Relaxed crystal structures

CsNi4As7 (R-3), relaxed in r2SCAN:
{"group": "R-3", "cell": {"a": 10.921, "c": 27.195}, "sites": [["Cs", "6c", 0, 0, 0.2832], ["Cs", "3b", 0, 0, 0.5], ["Ni", "18f", 0.2629, 0.1584, 0.0173], ["Ni", "18f", 0.0638, 0.1617, 0.0747], ["As", "3a", 0, 0, 0], ["As", "6c", 0, 0, 0.1416], ["As", "18f", 0.2698, 0.1633, 0.1056], ["As", "18f", 0.2735, 0.3686, 0.0479], ["As", "18f", 0.0091, 0.3355, 0.0478]]}
